Relaxed surfaces of RhRu7Ge12 (P-4)

Miller indices refer to the conventional cell with roughly a = 5.7 Å, c = 9.2 Å. A slab's termination, or an adsorbate's site, needn't be the most stable one. Unless it was free, the lattice is the bulk crystal's, which may come from another functional.

A (102) slab (24 Ge, 2 Rh and 14 Ru atoms), relaxed in RPBE with the first 20 atoms held:
40
Lattice="5.8219 0 0 0 14.9824 0 0 0 21.5368" pbc="T T F"
Ru 0 2.93 9.336
Ru 2.911 6.674 9.333
Ru 0 10.422 9.336
Ru 2.911 14.165 9.333
Ge 4.821 0.705 9.578
Ge 1.029 8.214 9.645
Ge 1.27 4.851 10.326
Ge 4.544 12.348 10.309
Ge 2.041 1.891 10.661
Ge 3.795 9.395 10.663
Ge 4.793 6.659 10.905
Ge 1.001 14.088 10.874
Ge 4.552 3.499 11.421
Ge 1.278 10.973 11.422
Rh 0 1.409 12.082
Ru 2.911 5.157 12.086
Ru 0 8.9 12.082
Ru 2.911 12.643 12.079
Ge 2.027 7.409 12.271
Ge 3.781 14.9 12.259
Ge 1.353 4.077 7.522
Ge 4.449 11.614 7.55
Ge 1.248 0.524 7.926
Ge 4.588 8.047 7.941
Ru 2.913 2.166 8.477
Ru 2.904 9.671 8.484
Rh 5.783 5.986 8.613
Ru 0.039 13.472 8.595
Ge 3.852 4.422 8.706
Ge 1.939 11.922 8.662
Ru 2.898 2.173 12.919
Ru 5.774 5.866 12.933
Ru 2.922 9.658 12.918
Ru 0.042 13.388 12.938
Ge 4.816 11.161 13.144
Ge 1.041 3.69 13.185
Ge 1.449 0.238 13.844
Ge 4.39 7.751 13.828
Ge 4.114 4.16 14.097
Ge 1.693 11.646 14.082

A (102) slab (24 Ge, 2 Rh and 14 Ru atoms), relaxed in RPBE with the first 22 atoms held:
40
Lattice="5.8219 0 0 0 14.9824 0 0 0 21.5368" pbc="T T F"
Ge 1.353 4.077 6.272
Ge 4.449 11.614 6.3
Ge 1.248 0.524 6.676
Ge 4.588 8.047 6.691
Ru 2.913 2.166 7.227
Ru 2.904 9.671 7.234
Ru 0.039 13.472 7.345
Rh 5.783 5.986 7.363
Ge 1.939 11.922 7.412
Ge 3.852 4.422 7.456
Ru 0 2.93 8.086
Ru 2.911 6.674 8.083
Ru 0 10.422 8.086
Ru 2.911 14.165 8.083
Ge 4.821 0.705 8.328
Ge 1.029 8.214 8.395
Ge 1.27 4.851 9.076
Ge 4.544 12.348 9.059
Ge 2.041 1.891 9.411
Ge 3.795 9.395 9.413
Ge 1.001 14.088 9.624
Ge 4.793 6.659 9.655
Ge 4.56 3.497 10.204
Ge 1.291 10.968 10.178
Rh 0.028 1.324 10.742
Ru 5.791 8.831 10.766
Ru 2.841 5.184 10.933
Ru 2.984 12.667 10.933
Ge 1.882 7.378 11.389
Ge 3.935 14.862 11.404
Ru 2.914 2.153 11.691
Ru 5.722 5.784 11.677
Ru 2.906 9.636 11.685
Ru 0.098 13.312 11.692
Ge 4.845 11.096 11.894
Ge 1.028 3.633 11.958
Ge 1.467 0.193 12.59
Ge 4.376 7.701 12.581
Ge 4.06 4.139 12.89
Ge 1.737 11.607 12.867

A (102) slab with H added as an adsorbate (24 Ge, 1 H, 2 Rh and 14 Ru atoms), relaxed in RPBE with the first 22 atoms held:
41
Lattice="5.8219 0 0 0 14.9824 0 0 0 21.5368" pbc="T T F"
Ge 4.114 4.16 6.189
Ge 1.693 11.646 6.205
Ge 1.449 0.238 6.443
Ge 4.39 7.751 6.459
Ge 1.041 3.69 7.102
Ge 4.816 11.161 7.143
Ru 0.042 13.388 7.348
Ru 2.898 2.173 7.368
Ru 5.774 5.866 7.354
Ru 2.922 9.658 7.369
Ge 2.027 7.409 8.016
Ge 3.781 14.9 8.028
Rh 0 1.409 8.204
Ru 2.911 5.157 8.201
Ru 0 8.9 8.204
Ru 2.911 12.643 8.208
Ge 4.552 3.499 8.866
Ge 1.278 10.973 8.865
Ge 4.793 6.659 9.382
Ge 1.001 14.088 9.413
Ge 2.041 1.891 9.626
Ge 3.795 9.395 9.624
Ge 4.531 12.346 9.939
Ge 1.355 4.827 9.969
Ge 1.096 8.242 10.82
Ge 4.764 0.759 10.92
Ru 5.809 10.432 10.94
Ru 5.821 2.97 10.959
Ru 3.002 6.699 11.014
Ru 2.877 14.166 10.987
Ge 3.886 4.442 11.619
Ge 1.939 11.92 11.634
Rh 0.028 6 11.663
Ru 5.762 13.464 11.75
Ru 2.871 2.209 11.837
Ru 2.954 9.704 11.845
Ge 1.246 0.507 12.396
Ge 4.643 8.067 12.376
H 4.093 13.692 12.384
Ge 1.358 4.116 12.795
Ge 4.629 11.415 12.9

A (102) slab with H added as an adsorbate (24 Ge, 1 H, 2 Rh and 14 Ru atoms), relaxed in RPBE with the first 22 atoms held:
41
Lattice="5.8219 0 0 0 14.9824 0 0 0 21.5368" pbc="T T F"
Ge 1.353 4.077 6.272
Ge 4.449 11.614 6.3
Ge 1.248 0.524 6.676
Ge 4.588 8.047 6.691
Ru 2.913 2.166 7.227
Ru 2.904 9.671 7.234
Ru 0.039 13.472 7.345
Rh 5.783 5.986 7.363
Ge 1.939 11.922 7.412
Ge 3.852 4.422 7.456
Ru 0 2.93 8.086
Ru 2.911 6.674 8.083
Ru 0 10.422 8.086
Ru 2.911 14.165 8.083
Ge 4.821 0.705 8.328
Ge 1.029 8.214 8.395
Ge 1.27 4.851 9.076
Ge 4.544 12.348 9.059
Ge 2.041 1.891 9.411
Ge 3.795 9.395 9.413
Ge 1.001 14.088 9.624
Ge 4.793 6.659 9.655
Ge 4.585 3.478 10.207
Ge 1.239 11.031 10.183
Rh 0.039 1.305 10.754
Ru 5.804 8.855 10.806
Ru 2.871 5.145 10.926
Ru 2.978 12.665 10.938
Ge 1.917 7.326 11.244
Ge 3.947 14.848 11.396
Ru 2.929 2.13 11.687
Ru 5.74 5.766 11.653
Ru 2.835 9.615 11.692
Ru 0.108 13.248 11.676
Ge 4.766 11.102 11.93
Ge 1.051 3.619 11.974
H 1.099 9.392 12.234
Ge 1.47 0.161 12.597
Ge 4.344 7.648 12.59
Ge 4.086 4.11 12.896
Ge 1.862 11.743 12.967

A (102) slab with H added as an adsorbate (24 Ge, 1 H, 2 Rh and 14 Ru atoms), relaxed in RPBE with the first 22 atoms held:
41
Lattice="5.8219 0 0 0 14.9824 0 0 0 21.5368" pbc="T T F"
Ge 4.114 4.16 6.189
Ge 1.693 11.646 6.205
Ge 1.449 0.238 6.443
Ge 4.39 7.751 6.459
Ge 1.041 3.69 7.102
Ge 4.816 11.161 7.143
Ru 0.042 13.388 7.348
Ru 2.898 2.173 7.368
Ru 5.774 5.866 7.354
Ru 2.922 9.658 7.369
Ge 2.027 7.409 8.016
Ge 3.781 14.9 8.028
Rh 0 1.409 8.204
Ru 2.911 5.157 8.201
Ru 0 8.9 8.204
Ru 2.911 12.643 8.208
Ge 4.552 3.499 8.866
Ge 1.278 10.973 8.865
Ge 4.793 6.659 9.382
Ge 1.001 14.088 9.413
Ge 2.041 1.891 9.626
Ge 3.795 9.395 9.624
Ge 4.518 12.359 9.943
Ge 1.319 4.827 9.955
Ge 1.08 8.241 10.756
Ru 5.804 2.952 10.954
Ru 2.94 6.651 11.047
Ru 5.808 10.438 10.954
Ru 2.864 14.179 10.98
Ge 4.771 0.735 11.079
Ge 3.885 4.425 11.627
Ge 1.924 11.932 11.637
Rh 0.018 6.016 11.66
Ru 0.002 13.472 11.696
Ru 2.931 9.703 11.818
Ru 2.863 2.194 11.856
Ge 1.278 0.482 12.438
Ge 4.699 8.131 12.414
H 2.72 6.678 12.651
Ge 4.438 11.635 12.743
Ge 1.317 4.069 12.785

A (102) slab with S added as an adsorbate (24 Ge, 2 Rh, 14 Ru and 1 S atoms), relaxed in RPBE with the first 22 atoms held:
41
Lattice="5.8219 0 0 0 14.9824 0 0 0 21.5368" pbc="T T F"
Ge 4.114 4.16 6.189
Ge 1.693 11.646 6.205
Ge 1.449 0.238 6.443
Ge 4.39 7.751 6.459
Ge 1.041 3.69 7.102
Ge 4.816 11.161 7.143
Ru 0.042 13.388 7.348
Ru 2.898 2.173 7.368
Ru 5.774 5.866 7.354
Ru 2.922 9.658 7.369
Ge 2.027 7.409 8.016
Ge 3.781 14.9 8.028
Rh 0 1.409 8.204
Ru 2.911 5.157 8.201
Ru 0 8.9 8.204
Ru 2.911 12.643 8.208
Ge 4.552 3.499 8.866
Ge 1.278 10.973 8.865
Ge 4.793 6.659 9.382
Ge 1.001 14.088 9.413
Ge 2.041 1.891 9.626
Ge 3.795 9.395 9.624
Ge 1.319 4.86 9.973
Ge 4.474 12.365 9.98
Ge 4.767 0.685 10.689
Ge 1.062 8.276 10.779
Ru 2.962 6.774 10.943
Ru 5.808 2.923 10.968
Ru 5.79 10.463 10.964
Ru 2.847 14.204 10.956
Ge 3.793 4.543 11.559
Rh 5.802 5.981 11.678
Ge 1.905 11.967 11.65
Ru 0.012 13.533 11.667
Ru 2.915 9.73 11.822
Ru 2.938 2.286 11.923
Ge 4.63 8.112 12.323
Ge 1.134 0.667 12.43
Ge 4.414 11.72 12.747
Ge 1.201 4.057 12.973
S 5.001 2.253 13.208

A (102) slab with S added as an adsorbate (24 Ge, 2 Rh, 14 Ru and 1 S atoms), relaxed in RPBE with the first 22 atoms held:
41
Lattice="5.8219 0 0 0 14.9824 0 0 0 21.5368" pbc="T T F"
Ge 4.114 4.16 6.189
Ge 1.693 11.646 6.205
Ge 1.449 0.238 6.443
Ge 4.39 7.751 6.459
Ge 1.041 3.69 7.102
Ge 4.816 11.161 7.143
Ru 0.042 13.388 7.348
Ru 2.898 2.173 7.368
Ru 5.774 5.866 7.354
Ru 2.922 9.658 7.369
Ge 2.027 7.409 8.016
Ge 3.781 14.9 8.028
Rh 0 1.409 8.204
Ru 2.911 5.157 8.201
Ru 0 8.9 8.204
Ru 2.911 12.643 8.208
Ge 4.552 3.499 8.866
Ge 1.278 10.973 8.865
Ge 4.793 6.659 9.382
Ge 1.001 14.088 9.413
Ge 2.041 1.891 9.626
Ge 3.795 9.395 9.624
Ge 1.33 4.829 9.949
Ge 4.593 12.377 9.888
Ge 1.004 8.22 10.807
Ge 4.781 0.785 10.927
Ru 5.796 10.456 10.926
Ru 5.807 2.992 10.964
Ru 2.943 6.688 10.961
Ru 2.938 14.059 11.064
Ge 3.866 4.454 11.611
Ge 1.873 11.855 11.603
Rh 0.007 6.009 11.656
Ru 0.004 13.563 11.724
Ru 2.878 2.199 11.825
Ru 2.9 9.596 11.843
Ge 1.283 0.526 12.446
Ge 4.44 7.845 12.576
Ge 1.384 4.137 12.781
Ge 4.416 11.315 12.773
S 3.997 13.536 13.266

A (102) slab with S added as an adsorbate (24 Ge, 2 Rh, 14 Ru and 1 S atoms), relaxed in RPBE with the first 22 atoms held:
41
Lattice="5.8219 0 0 0 14.9824 0 0 0 21.5368" pbc="T T F"
Ge 1.353 4.077 6.272
Ge 4.449 11.614 6.3
Ge 1.248 0.524 6.676
Ge 4.588 8.047 6.691
Ru 2.913 2.166 7.227
Ru 2.904 9.671 7.234
Ru 0.039 13.472 7.345
Rh 5.783 5.986 7.363
Ge 1.939 11.922 7.412
Ge 3.852 4.422 7.456
Ru 0 2.93 8.086
Ru 2.911 6.674 8.083
Ru 0 10.422 8.086
Ru 2.911 14.165 8.083
Ge 4.821 0.705 8.328
Ge 1.029 8.214 8.395
Ge 1.27 4.851 9.076
Ge 4.544 12.348 9.059
Ge 2.041 1.891 9.411
Ge 3.795 9.395 9.413
Ge 1.001 14.088 9.624
Ge 4.793 6.659 9.655
Ge 4.589 3.473 10.209
Ge 1.189 11.046 10.223
Rh 0.012 1.292 10.73
Ru 0.018 8.864 10.806
Ru 2.87 5.115 10.909
Ru 2.908 12.65 10.969
Ge 1.934 7.289 11.196
Ge 3.869 14.859 11.322
Ru 5.805 13.244 11.596
Ru 2.902 2.127 11.685
Ru 5.731 5.757 11.653
Ru 2.884 9.527 11.714
Ge 1.035 3.618 11.983
Ge 4.72 11.09 12.018
Ge 1.401 0.134 12.562
Ge 4.384 7.652 12.606
Ge 4.059 4.098 12.895
S 0.925 9.599 13.062
Ge 1.702 12.098 13.18

A (102) slab (24 Ge, 2 Rh and 14 Ru atoms), relaxed in RPBE with the first 22 atoms held:
40
Lattice="5.8219 0 0 0 14.9824 0 0 0 21.5368" pbc="T T F"
Ge 4.114 4.16 6.189
Ge 1.693 11.646 6.205
Ge 1.449 0.238 6.443
Ge 4.39 7.751 6.459
Ge 1.041 3.69 7.102
Ge 4.816 11.161 7.143
Ru 0.042 13.388 7.348
Ru 2.898 2.173 7.368
Ru 5.774 5.866 7.354
Ru 2.922 9.658 7.369
Ge 2.027 7.409 8.016
Ge 3.781 14.9 8.028
Rh 0 1.409 8.204
Ru 2.911 5.157 8.201
Ru 0 8.9 8.204
Ru 2.911 12.643 8.208
Ge 4.552 3.499 8.866
Ge 1.278 10.973 8.865
Ge 4.793 6.659 9.382
Ge 1.001 14.088 9.413
Ge 2.041 1.891 9.626
Ge 3.795 9.395 9.624
Ge 4.514 12.36 9.947
Ge 1.362 4.828 9.98
Ge 1.093 8.244 10.804
Ru 5.811 2.97 10.965
Ru 3.004 6.706 11.007
Ru 5.804 10.441 10.951
Ru 2.865 14.19 10.976
Ge 4.776 0.745 11.07
Ge 3.884 4.452 11.627
Ge 1.921 11.935 11.625
Rh 0.024 6.012 11.666
Ru 0.001 13.479 11.694
Ru 2.868 2.216 11.84
Ru 2.938 9.71 11.828
Ge 1.281 0.5 12.427
Ge 4.647 8.098 12.356
Ge 4.434 11.654 12.74
Ge 1.343 4.112 12.797
